Relaxed point defects in HgSiCu2Te4 (I-42m)

Each is one defect in a periodic cell, named by the atoms that it adds and removes. Nearby atoms may have rearranged, and its site needn't be the most stable one. Unless it was free, the lattice is the bulk crystal's, which may come from another functional.

Te in place of one Hg atom (Cu12Hg5Si6Te25, charge +2), relaxed in r2SCAN+rVV10:
48
Lattice="3.0579 -9.1738 -5.89 3.0579 9.1738 -5.89 9.1738 -3.0579 5.89" pbc="T T T"
Cu 6.108 -3.061 -8.836
Cu 9.156 0.007 -8.825
Cu 6.091 3.063 -8.835
Te 4.693 -4.718 -7.491
Te 7.503 -1.405 -7.487
Te 4.706 1.4 -7.49
Si 6.162 -6.085 -5.941
Hg 9.186 -3.052 -5.902
Hg 3.085 -3.01 -5.883
Si 6.123 0.015 -5.894
Si 12.173 0.04 -5.865
Hg 3.053 3.043 -5.875
Hg 9.172 3.051 -5.883
Si 6.161 6.045 -5.838
Te 7.511 -4.712 -4.277
Te 4.734 -1.392 -4.287
Te 10.811 -1.409 -4.289
Te 7.524 1.412 -4.289
Te 4.692 4.696 -4.28
Te 4.756 -7.449 -4.242
Te 13.558 -4.773 -4.213
Cu 9.162 -6.114 -2.963
Cu 9.167 -0.004 -2.958
Cu 6.103 3.043 -2.955
Cu 9.141 6.112 -2.968
Cu 6.13 -3.054 -2.931
Cu 12.21 -3.052 -2.932
Cu 3.063 -0.005 -2.949
Te 10.435 -10.446 -1.697
Te 1.796 -1.811 -1.68
Te 7.765 -7.765 -1.624
Te 4.463 -4.466 -1.618
Te 10.559 -4.471 -1.597
Te 7.783 -1.654 -1.592
Te 4.479 1.629 -1.587
Te 10.593 1.634 -1.611
Te 7.752 4.453 -1.615
Si 9.171 3.037 -0.069
Si 9.182 -3.051 0.004
Hg 6.153 -0.012 0.004
Te 10.585 -7.759 1.569
Te 7.776 -4.448 1.599
Te 10.58 -1.657 1.622
Te 4.452 -1.63 1.601
Te 7.794 1.697 1.598
Cu 9.172 -6.13 2.919
Cu 9.169 0.008 2.917
Te 9.19 -3.066 5.816

Cu in place of one Te atom (Cu13Hg6Si6Te23, charge -1), relaxed in r2SCAN+rVV10:
48
Lattice="3.0579 -9.1738 -5.89 3.0579 9.1738 -5.89 9.1738 -3.0579 5.89" pbc="T T T"
Hg 6.642 0.535 -10.581
Cu 8.97 -0.023 -8.98
Cu 6.042 -3.044 -8.897
Cu 5.93 2.892 -8.909
Te 4.78 -4.748 -7.468
Te 7.483 -1.446 -7.469
Te 4.608 1.325 -7.431
Hg 3.177 -3.031 -5.957
Hg 9.394 -2.995 -5.967
Si 6.103 -0.025 -5.873
Si 6.141 -6.061 -5.686
Te 13.659 -4.674 -4.423
Te 7.726 -4.525 -4.402
Te 10.871 -1.317 -4.322
Te 7.514 1.412 -4.305
Te 4.705 4.704 -4.312
Te 4.691 -1.378 -4.228
Cu 5.174 -6.86 -3.807
Cu 9.18 -6.091 -3.026
Cu 6.18 -3.066 -3.005
Cu 12.202 -3.116 -3.038
Cu 9.162 -0.001 -2.947
Cu 6.082 3.051 -2.948
Cu 3.019 -0.015 -2.837
Te 7.682 -7.782 -1.806
Te 4.485 -4.632 -1.848
Te 7.836 4.428 -1.676
Te 10.579 -4.485 -1.608
Te 7.76 -1.649 -1.571
Te 10.609 1.649 -1.626
Te 4.425 1.71 -1.522
Te 10.695 -10.687 -1.405
Te 1.56 -1.566 -1.419
Si 9.177 -9.166 -0.134
Hg 6.126 -6.148 -0.065
Si 3.025 -3.135 -0.134
Si 9.189 -3.07 -0.013
Hg 6.095 0.046 0.011
Si 9.197 3.036 -0.012
Hg 12.163 -0.002 0.077
Te 10.6 -7.744 1.489
Te 4.397 -1.674 1.541
Te 7.745 -4.466 1.557
Te 7.807 1.623 1.607
Te 10.548 -1.681 1.655
Cu 9.252 -6.063 2.949
Cu 6.164 -2.956 2.948
Cu 9.143 -0.036 3.049

Cu in place of one Te atom (Cu13Hg6Si6Te23, charge -3), relaxed in r2SCAN+rVV10:
48
Lattice="3.0579 -9.1738 -5.89 3.0579 9.1738 -5.89 9.1738 -3.0579 5.89" pbc="T T T"
Cu 8.767 -0.02 -8.966
Cu 5.991 -3.023 -8.936
Cu 6.067 2.702 -8.922
Te 4.725 -4.719 -7.529
Te 7.414 -1.496 -7.435
Te 4.603 1.283 -7.419
Hg 9.465 -2.951 -5.959
Hg 3.088 -3.138 -5.88
Si 6.066 -6.123 -5.779
Si 6.069 -0.063 -5.839
Hg 9.239 3.033 -5.828
Hg 3.083 3.106 -5.823
Hg 3.72 -8.45 -4.818
Te 7.716 -4.543 -4.551
Te 13.636 -4.639 -4.479
Te 10.935 -1.297 -4.311
Te 7.484 1.39 -4.273
Te 4.734 4.8 -4.34
Te 4.654 -1.437 -4.208
Cu 5.432 -6.783 -3.669
Cu 9.061 -6.132 -3.083
Cu 6.193 -3.147 -3.06
Cu 12.171 -3.172 -2.995
Cu 6.072 3.103 -2.982
Cu 2.989 -0.012 -2.87
Cu 9.169 -0.024 -2.946
Te 7.438 -7.719 -1.895
Te 4.616 -4.828 -1.899
Te 7.859 4.424 -1.699
Te 10.526 -4.567 -1.618
Te 7.733 -1.685 -1.591
Te 4.435 1.719 -1.612
Te 10.594 1.652 -1.605
Te 10.814 -10.721 -1.329
Te 1.509 -1.414 -1.323
Si 3.121 -3.041 -0.194
Si 9.255 -9.066 -0.15
Si 9.186 -3.087 -0.036
Hg 6.003 0.008 0.003
Si 9.165 3.026 0.012
Te 7.785 -4.427 1.614
Te 10.569 -1.658 1.572
Te 7.742 1.592 1.591
Te 10.664 -7.792 1.704
Te 4.356 -1.594 1.654
Cu 9.29 -6.018 3.046
Cu 6.195 -2.883 2.993
Cu 9.126 -0.061 3.002

Cu in place of one Te atom (Cu13Hg6Si6Te23, charge -2, atomic moments summing to 0.6 μB), loosely relaxed in r2SCAN+rVV10:
48
Lattice="3.0579 -9.1738 -5.89 3.0579 9.1738 -5.89 9.1738 -3.0579 5.89" pbc="T T T"
Cu 8.872 0.023 -8.952
Cu 6.022 -3.044 -8.91
Cu 5.95 2.789 -8.939
Te 4.758 -4.738 -7.485
Te 7.449 -1.454 -7.461
Te 4.588 1.307 -7.416
Hg 9.41 -2.976 -5.984
Hg 3.142 -3.083 -5.907
Si 6.083 -0.037 -5.854
Hg 3.03 3.093 -5.798
Si 6.121 -6.11 -5.732
Hg 3.658 -8.562 -4.79
Te 7.741 -4.557 -4.465
Te 13.66 -4.656 -4.449
Te 10.885 -1.316 -4.312
Te 7.504 1.412 -4.301
Te 4.727 4.753 -4.318
Te 4.684 -1.408 -4.209
Cu 5.238 -6.797 -3.75
Cu 9.14 -6.127 -3.031
Cu 6.196 -3.121 -3.038
Cu 12.189 -3.148 -3.021
Cu 6.086 3.074 -2.963
Cu 3.006 -0.013 -2.853
Cu 9.157 -0.004 -2.948
Te 4.565 -4.793 -1.944
Te 7.636 -7.798 -1.795
Te 7.855 4.438 -1.703
Te 10.562 -4.526 -1.603
Te 7.746 -1.671 -1.585
Te 4.441 1.707 -1.576
Te 10.592 1.653 -1.611
Te 10.728 -10.685 -1.37
Te 1.56 -1.514 -1.373
Si 3.112 -3.1 -0.151
Si 9.203 -9.133 -0.111
Hg 6.157 -6.14 -0.034
Si 9.184 -3.078 -0.021
Hg 6.053 0.025 0.006
Si 9.181 3.045 -0.001
Te 10.595 -7.748 1.591
Te 7.748 -4.439 1.584
Te 10.55 -1.672 1.623
Te 4.363 -1.591 1.61
Te 7.784 1.608 1.593
Cu 6.167 -2.887 2.946
Cu 9.247 -6.025 3.008
Cu 9.135 -0.04 3.035

Cu in place of one Si atom (Cu13Hg6Si5Te24, charge -3), loosely relaxed in r2SCAN+rVV10:
48
Lattice="3.0579 -9.1738 -5.89 3.0579 9.1738 -5.89 9.1738 -3.0579 5.89" pbc="T T T"
Hg 6.112 -0.031 -11.723
Cu 9.164 -0.038 -8.851
Cu 6.056 3.063 -8.871
Cu 6.149 -3.056 -8.843
Te 4.707 -4.695 -7.473
Te 7.473 -1.365 -7.528
Te 4.749 1.36 -7.534
Hg 9.083 -2.956 -6.037
Hg 3.21 2.983 -6.019
Si 6.116 -6.11 -5.895
Cu 6.11 -0.004 -5.894
Si 12.183 0.006 -5.901
Si 6.131 6.065 -5.889
Hg 3.131 -2.966 -5.742
Hg 9.073 2.962 -5.714
Te 4.711 -7.507 -4.286
Te 7.532 -4.694 -4.313
Te 4.75 -1.374 -4.268
Te 10.766 -1.387 -4.332
Te 7.466 1.348 -4.255
Te 4.726 4.685 -4.29
Te 13.608 -4.707 -4.228
Cu 12.201 -2.982 -2.957
Cu 3.053 -0.039 -2.961
Cu 9.16 -6.116 -2.946
Cu 6.075 -3.069 -2.948
Cu 9.159 0.044 -2.932
Cu 6.159 3.041 -2.926
Cu 12.224 3.061 -2.939
Te 10.572 -10.581 -1.574
Te 7.737 -7.763 -1.603
Te 4.462 -4.51 -1.585
Te 10.587 -4.46 -1.599
Te 1.652 -1.67 -1.561
Te 7.797 -1.694 -1.623
Te 4.445 1.653 -1.611
Te 7.78 4.466 -1.558
Te 10.594 1.645 -1.549
Hg 6.145 -0.019 -0.056
Si 9.213 -3.052 0.006
Si 9.201 3.072 0.004
Te 10.545 -7.748 1.547
Te 7.781 -4.451 1.577
Te 4.487 -1.652 1.562
Te 10.611 -1.62 1.589
Te 7.767 1.66 1.584
Cu 6.116 -3.061 2.943
Cu 9.175 -0.002 2.951

Cu in place of one Si atom (Cu13Hg6Si5Te24, charge -2, atomic moments summing to 0.8 μB), loosely relaxed in r2SCAN+rVV10:
48
Lattice="3.0579 -9.1738 -5.89 3.0579 9.1738 -5.89 9.1738 -3.0579 5.89" pbc="T T T"
Hg 6.11 -0.018 -11.727
Cu 6.14 -3.055 -8.85
Cu 9.162 -0.024 -8.858
Cu 6.062 3.06 -8.87
Te 7.463 -1.348 -7.557
Te 4.758 1.345 -7.563
Te 4.706 -4.692 -7.477
Hg 9.071 -2.954 -6.025
Hg 3.207 2.969 -5.998
Si 6.126 -6.102 -5.906
Cu 6.115 0.002 -5.886
Si 12.199 0.005 -5.901
Si 6.127 6.08 -5.881
Hg 3.129 -2.979 -5.752
Hg 9.101 2.97 -5.734
Te 4.722 -7.493 -4.3
Te 7.523 -4.674 -4.311
Te 4.747 -1.377 -4.276
Te 10.767 -1.388 -4.33
Te 7.489 1.36 -4.261
Te 4.726 4.681 -4.282
Te 13.601 -4.71 -4.249
Cu 9.149 -6.109 -2.951
Cu 6.054 -3.077 -2.929
Cu 12.187 -3.002 -2.949
Cu 3.056 -0.047 -2.946
Cu 9.168 0.036 -2.919
Cu 6.163 3.041 -2.921
Cu 12.223 3.061 -2.937
Cu 9.173 6.112 -2.947
Te 10.577 -10.581 -1.582
Te 7.742 -7.761 -1.601
Te 4.453 -4.514 -1.571
Te 10.581 -4.474 -1.589
Te 1.645 -1.668 -1.557
Te 7.789 -1.695 -1.626
Te 4.453 1.646 -1.612
Te 10.601 1.642 -1.551
Te 7.773 4.471 -1.563
Hg 6.145 -0.022 -0.055
Si 9.21 -3.052 0.008
Si 9.187 3.062 0.006
Te 10.55 -7.748 1.561
Te 7.782 -4.449 1.583
Te 4.489 -1.645 1.574
Te 10.619 -1.63 1.594
Te 7.758 1.656 1.587
Cu 9.181 0 2.946

Hg in place of one Te atom (Cu12Hg7Si6Te23, charge -2), relaxed in r2SCAN+rVV10:
48
Lattice="3.0579 -9.1738 -5.89 3.0579 9.1738 -5.89 9.1738 -3.0579 5.89" pbc="T T T"
Cu 6.035 -2.971 -8.994
Cu 9.307 -0.289 -8.496
Cu 5.832 3.232 -8.487
Te 4.739 -4.688 -7.621
Te 7.48 -1.551 -7.393
Te 4.63 1.315 -7.438
Hg 3.154 -3.073 -6.017
Si 5.832 -6.319 -5.862
Si 6.14 -0.028 -5.878
Hg 3.051 3.107 -5.858
Hg 9.279 -3.182 -5.709
Hg 3.705 -8.608 -5.47
Te 13.698 -4.575 -4.529
Te 7.464 -4.774 -4.405
Te 4.69 -1.404 -4.302
Te 10.889 -1.356 -4.287
Te 7.527 1.417 -4.295
Te 4.725 4.794 -4.337
Hg 4.945 -7.292 -3.302
Cu 9.112 -6.156 -3.035
Cu 12.227 -3.154 -3.025
Cu 6.121 -3.102 -3.03
Cu 3.056 0.012 -2.967
Cu 9.181 0.006 -2.955
Cu 6.123 3.131 -3.001
Te 10.547 -4.517 -1.658
Te 4.433 1.74 -1.689
Te 7.813 4.493 -1.651
Te 7.758 -1.683 -1.65
Te 1.638 -1.59 -1.566
Te 10.586 1.672 -1.618
Te 10.672 -10.612 -1.533
Te 7.83 -7.814 -1.548
Te 4.501 -4.436 -1.537
Hg 6.083 0.086 -0.158
Si 9.198 -3.058 -0.054
Si 9.308 -9.194 0.003
Hg 6.185 -6.136 -0.006
Si 3.065 -2.957 -0.044
Si 9.188 3.096 -0.009
Te 7.74 1.647 1.508
Te 10.655 -7.696 1.591
Te 7.795 -4.412 1.588
Te 4.498 -1.561 1.566
Te 10.552 -1.637 1.584
Cu 9.209 -6.069 2.949
Cu 6.152 -2.962 2.928
Cu 9.119 0.039 2.924

Hg in place of one Te atom (Cu12Hg7Si6Te23, charge -1, atomic moments summing to 0.6 μB), relaxed in r2SCAN+rVV10:
48
Lattice="3.0579 -9.1738 -5.89 3.0579 9.1738 -5.89 9.1738 -3.0579 5.89" pbc="T T T"
Cu 6.062 -2.918 -9.011
Cu 5.837 3.207 -8.461
Cu 9.356 -0.311 -8.445
Te 4.745 -4.656 -7.667
Te 7.481 -1.536 -7.37
Te 4.605 1.313 -7.398
Si 5.828 -6.335 -6.008
Hg 3.132 -3.083 -6.018
Hg 3.901 -8.294 -5.929
Si 6.126 -0.023 -5.848
Hg 3.035 3.126 -5.82
Hg 9.194 -3.202 -5.693
Te 13.772 -4.496 -4.552
Te 7.366 -4.875 -4.385
Te 4.686 -1.433 -4.301
Te 10.863 -1.392 -4.261
Te 7.536 1.409 -4.272
Te 4.739 4.787 -4.3
Hg 4.807 -7.472 -3.297
Cu 9.112 -6.154 -3.04
Cu 12.246 -3.168 -3.015
Cu 6.109 -3.134 -3.02
Cu 3.037 -0.02 -2.976
Cu 6.157 3.129 -2.98
Cu 9.182 -0.009 -2.932
Te 10.537 -4.52 -1.661
Te 7.752 -1.711 -1.654
Te 4.45 1.705 -1.73
Te 10.579 1.671 -1.602
Te 7.805 4.511 -1.61
Te 10.636 -10.549 -1.548
Te 7.835 -7.788 -1.519
Te 4.489 -4.436 -1.515
Te 1.64 -1.606 -1.526
Hg 6.129 0.091 -0.156
Hg 6.165 -6.13 0.031
Si 9.184 -3.078 -0.045
Si 3.08 -2.974 0.009
Si 9.238 3.146 0.004
Si 9.261 -9.186 0.054
Te 7.766 1.688 1.501
Te 10.663 -7.713 1.614
Te 7.792 -4.432 1.614
Te 10.544 -1.654 1.582
Te 4.521 -1.549 1.573
Cu 9.133 0.055 2.89
Cu 9.206 -6.089 2.972
Cu 6.149 -2.977 2.951

Si in place of one Te atom (Cu12Hg6Si7Te23, charge -1, atomic moments summing to 0.6 μB), relaxed in r2SCAN+rVV10:
48
Lattice="3.0579 -9.1738 -5.89 3.0579 9.1738 -5.89 9.1738 -3.0579 5.89" pbc="T T T"
Cu 6.073 -3.057 -8.86
Te 4.733 -4.744 -7.473
Te 7.508 -1.408 -7.505
Te 4.718 1.391 -7.509
Hg 3.085 -3.089 -5.917
Hg 9.166 -3.081 -5.886
Si 6.115 -0.01 -5.898
Hg 3.066 3.042 -5.887
Si 6.005 -6.233 -5.765
Hg 3.432 -8.856 -5.619
Te 13.677 -4.666 -4.38
Te 7.513 -4.714 -4.312
Te 4.701 -1.402 -4.301
Te 10.83 -1.4 -4.315
Te 7.509 1.41 -4.295
Te 4.709 4.725 -4.312
Si 4.803 -7.427 -4.153
Cu 5.987 -9.06 -3.019
Cu 3.175 -6.236 -3.036
Cu 9.157 -6.123 -2.959
Cu 6.106 -3.073 -2.953
Cu 12.237 -3.087 -2.97
Cu 9.155 -0.015 -2.961
Cu 12.234 3.039 -2.952
Cu 3.041 -0.004 -2.948
Cu 6.085 3.052 -2.945
Te 10.596 -10.632 -1.57
Te 7.759 -7.802 -1.628
Te 4.444 -4.488 -1.621
Te 10.579 -4.481 -1.604
Te 7.76 -1.675 -1.594
Te 1.62 -1.646 -1.584
Te 10.566 1.634 -1.603
Te 4.42 1.662 -1.582
Te 7.769 4.444 -1.617
Hg 6.117 -6.138 -0.055
Si 9.204 -9.192 -0.032
Si 9.182 -3.071 -0.009
Si 3.049 -3.045 -0.038
Hg 6.106 0.025 -0.028
Si 9.191 3.067 0.005
Te 10.622 -7.805 1.608
Te 7.754 -4.468 1.578
Te 4.414 -1.597 1.595
Te 10.56 -1.648 1.601
Te 7.772 1.654 1.583
Cu 6.086 -3.036 2.922
Cu 9.152 0.004 2.977

Si in place of one Cu atom (Cu11Hg6Si7Te24, charge +3), relaxed in r2SCAN+rVV10:
48
Lattice="3.0579 -9.1738 -5.89 3.0579 9.1738 -5.89 9.1738 -3.0579 5.89" pbc="T T T"
Cu 6.108 -3.063 -8.839
Cu 9.187 0.001 -8.765
Si 6.107 3.053 -8.834
Te 4.696 -4.733 -7.525
Te 7.526 -1.429 -7.485
Te 4.65 1.435 -7.432
Hg 3.239 -2.929 -6.006
Si 6.14 -6.029 -5.899
Hg 9.205 -3.09 -5.902
Si 12.23 -0.121 -5.923
Si 6.214 -0.004 -5.875
Si 6.036 6.131 -5.858
Hg 9.324 2.878 -5.759
Te 4.689 -7.57 -4.328
Te 7.547 -4.702 -4.272
Te 13.619 -4.736 -4.261
Te 10.785 -1.392 -4.29
Te 4.728 -1.331 -4.284
Te 7.485 1.454 -4.237
Te 4.712 4.698 -4.248
Cu 9.228 -6.092 -2.97
Cu 6.098 -3.071 -3.009
Cu 12.226 -3.025 -3
Cu 9.154 6.099 -2.971
Cu 3.042 0.01 -2.949
Cu 9.111 -0.011 -2.948
Cu 12.251 3.055 -2.912
Cu 6.07 3.053 -2.847
Te 10.595 -10.608 -1.654
Te 7.865 -7.78 -1.615
Te 10.604 -4.443 -1.604
Te 7.721 -1.679 -1.601
Te 1.656 -1.642 -1.605
Te 10.535 1.661 -1.644
Te 7.774 4.459 -1.602
Te 4.506 -4.486 -1.55
Te 4.406 1.632 -1.543
Hg 12.071 5.988 -0.085
Si 9.17 -3.054 -0.027
Hg 6.139 0.011 0.022
Si 9.168 3.061 -0.014
Hg 12.077 0.177 0.124
Te 10.615 -7.733 1.535
Te 7.788 -4.466 1.591
Te 10.576 -1.67 1.589
Te 4.449 -1.648 1.583
Te 7.778 1.656 1.576
Cu 9.169 -0.011 2.891

Si in place of one Hg atom (Cu12Hg5Si7Te24, charge +1, atomic moments summing to 0.6 μB), relaxed in r2SCAN+rVV10:
48
Lattice="3.0579 -9.1738 -5.89 3.0579 9.1738 -5.89 9.1738 -3.0579 5.89" pbc="T T T"
Cu 6.123 -3.008 -8.877
Cu 9.113 -0.016 -8.858
Cu 6.084 3.026 -8.877
Te 4.708 -4.69 -7.53
Te 4.708 1.407 -7.463
Te 7.503 -1.412 -7.446
Si 6.092 -6.132 -5.953
Hg 9.162 -3.096 -5.864
Hg 3.064 -3.04 -5.895
Si 6.104 0.007 -5.865
Si 12.184 0.032 -5.868
Hg 3.058 3.066 -5.867
Si 6.167 6.071 -5.857
Te 4.584 -7.624 -4.402
Te 13.736 -4.586 -4.366
Te 7.458 -4.761 -4.283
Te 4.694 -1.409 -4.279
Te 10.811 -1.408 -4.289
Te 7.525 1.417 -4.285
Te 4.718 4.712 -4.279
Cu 9.157 -6.123 -2.962
Cu 12.252 -3.044 -2.953
Cu 9.163 -0.006 -2.952
Cu 6.108 -3.063 -2.943
Cu 3.035 0.002 -2.937
Cu 6.113 3.052 -2.941
Te 7.757 -7.795 -1.636
Te 4.44 -4.48 -1.626
Te 10.581 -4.473 -1.631
Te 7.771 -1.666 -1.603
Te 4.473 1.631 -1.593
Te 10.593 1.649 -1.616
Te 7.773 4.461 -1.599
Te 10.595 -10.586 -1.511
Te 1.662 -1.634 -1.499
Hg 6.117 -6.124 -0.035
Si 9.195 -3.059 -0.022
Hg 6.166 0.001 0.021
Si 9.218 3.075 -0.043
Te 10.568 -7.741 1.595
Te 7.782 -4.459 1.571
Te 4.482 -1.643 1.615
Te 10.574 -1.649 1.596
Te 7.82 1.705 1.606
Cu 9.193 -6.071 2.969
Cu 6.146 -3.052 2.957
Cu 9.165 -0.015 2.954
Si 9.173 -3.066 5.781

Hg in place of one Cu atom (Cu31Hg17Si16Te64, charge +1), relaxed in r2SCAN+rVV10:
128
Lattice="0 -12.2318 -11.78 -12.2318 0 -11.78 12.2318 0 -11.78" pbc="T T T"
Te -1.549 -10.953 -30.893
Hg 3.156 -9.269 -29.396
Te -4.714 -10.839 -27.831
Te 1.397 -10.828 -27.827
Te -1.401 -7.522 -27.824
Cu 0 -9.175 -26.478
Cu 6.109 -9.183 -26.506
Cu -3.061 -6.112 -26.488
Cu 3.05 -6.109 -26.488
Te -7.761 -10.569 -25.175
Te -4.451 -7.785 -25.154
Te -1.665 -10.571 -25.146
Te 4.457 -10.572 -25.149
Te 1.671 -7.784 -25.148
Te -1.661 -4.451 -25.147
Si -9.129 -9.165 -23.57
Si 9.126 -9.191 -23.574
Hg -0.002 -6.128 -23.593
Si -3.058 -9.172 -23.537
Si 3.06 -9.183 -23.537
Si -3.071 -3.07 -23.545
Si 3.056 -3.07 -23.534
Te -10.465 -10.766 -22.108
Te -4.466 -10.587 -21.958
Te 1.647 -10.583 -21.954
Te 7.755 -10.585 -21.954
Te -7.76 -7.768 -21.956
Te -1.651 -7.767 -21.957
Te 4.461 -7.764 -21.959
Te -4.469 -4.472 -21.954
Te 1.643 -4.474 -21.957
Te -1.661 -1.67 -21.952
Cu -6.109 -9.174 -20.612
Cu -0.001 -9.174 -20.608
Cu 6.104 -9.177 -20.612
Cu -3.058 -6.12 -20.61
Cu 3.054 -6.118 -20.609
Cu 9.12 -6.066 -20.567
Cu -0.004 -3.07 -20.609
Cu 6.114 -3.057 -20.594
Cu 3.102 -0.061 -20.564
Te -7.484 -10.855 -19.273
Te -1.386 -10.845 -19.268
Te 4.72 -10.84 -19.265
Te -4.717 -7.515 -19.263
Te 1.392 -7.51 -19.264
Te 7.485 -7.506 -19.267
Te -7.491 -4.711 -19.258
Te -1.395 -4.73 -19.264
Te 4.72 -4.726 -19.268
Te -4.741 -1.414 -19.254
Te 1.388 -1.408 -19.264
Te -10.68 -7.406 -19.11
Hg -3.047 -9.185 -17.713
Hg 3.057 -9.173 -17.712
Si -6.106 -6.121 -17.653
Si 0.003 -6.117 -17.651
Hg -3.048 -3.065 -17.71
Hg 3.072 -3.07 -17.693
Si -6.123 0.001 -17.652
Hg 9.096 -9.091 -17.621
Si 6.105 -6.106 -17.642
Si 12.211 -6.076 -17.613
Si 0.021 -0.048 -17.61
Si 6.126 -0.018 -17.642
Te -4.71 -10.821 -16.076
Te 1.411 -10.827 -16.077
Te -1.416 -7.524 -16.076
Te 4.704 -7.53 -16.073
Te -4.708 -4.705 -16.072
Te 1.41 -4.707 -16.071
Te 7.528 -4.707 -16.068
Te -7.525 -1.413 -16.068
Te 4.699 -1.414 -16.066
Te -7.521 -7.509 -16.049
Te -10.829 -4.689 -16.049
Te -1.407 -1.431 -16.043
Cu 3.061 -12.23 -14.728
Cu -0.002 -9.176 -14.744
Cu 6.121 -9.169 -14.727
Cu -3.064 -6.119 -14.727
Cu 3.059 -6.117 -14.724
Cu -6.115 -3.06 -14.719
Cu 0.009 -3.068 -14.71
Cu 6.115 -3.06 -14.721
Cu 12.224 -3.052 -14.711
Cu -3.054 -0.006 -14.709
Cu 3.059 -0.004 -14.708
Cu 9.168 -0.003 -14.729
Te -1.671 -10.554 -13.394
Te -4.469 -7.784 -13.398
Te 1.672 -7.802 -13.393
Te -7.779 -4.451 -13.373
Te 4.454 -4.459 -13.373
Te -1.681 -4.444 -13.389
Te -10.546 -1.678 -13.39
Te -4.449 -1.671 -13.374
Te 1.667 -1.673 -13.368
Te 7.782 -1.666 -13.377
Hg 0.103 -6.024 -11.904
Hg 12.136 -0.102 -11.91
Hg -6.122 -6.127 -11.813
Hg 6.129 -6.111 -11.825
Si -3.055 -3.052 -11.752
Si 3.074 -3.054 -11.764
Hg -6.103 0 -11.813
Hg 0.011 -0.001 -11.812
Hg 6.111 -0.021 -11.825
Te -1.773 -7.588 -10.331
Te -4.494 -4.452 -10.188
Te 1.657 -4.447 -10.167
Te -7.744 -1.668 -10.19
Te -1.647 -1.645 -10.177
Te 4.466 -1.648 -10.174
Hg -0.002 -9.174 -8.857
Cu 3.103 -6.075 -8.865
Cu 9.122 -0.048 -8.865
Cu 6.114 -3.06 -8.841
Cu -0.002 -3.049 -8.825
Cu -3.056 0 -8.829
Cu 3.056 0 -8.83
Te -1.389 -4.72 -7.488
Te -4.716 -1.397 -7.485
Te 1.397 -1.393 -7.48
Hg -3.064 -3.06 -5.915
Hg 3.061 -3.056 -5.93
Si -0.003 -0.005 -5.87
Te -1.415 -1.415 -4.29
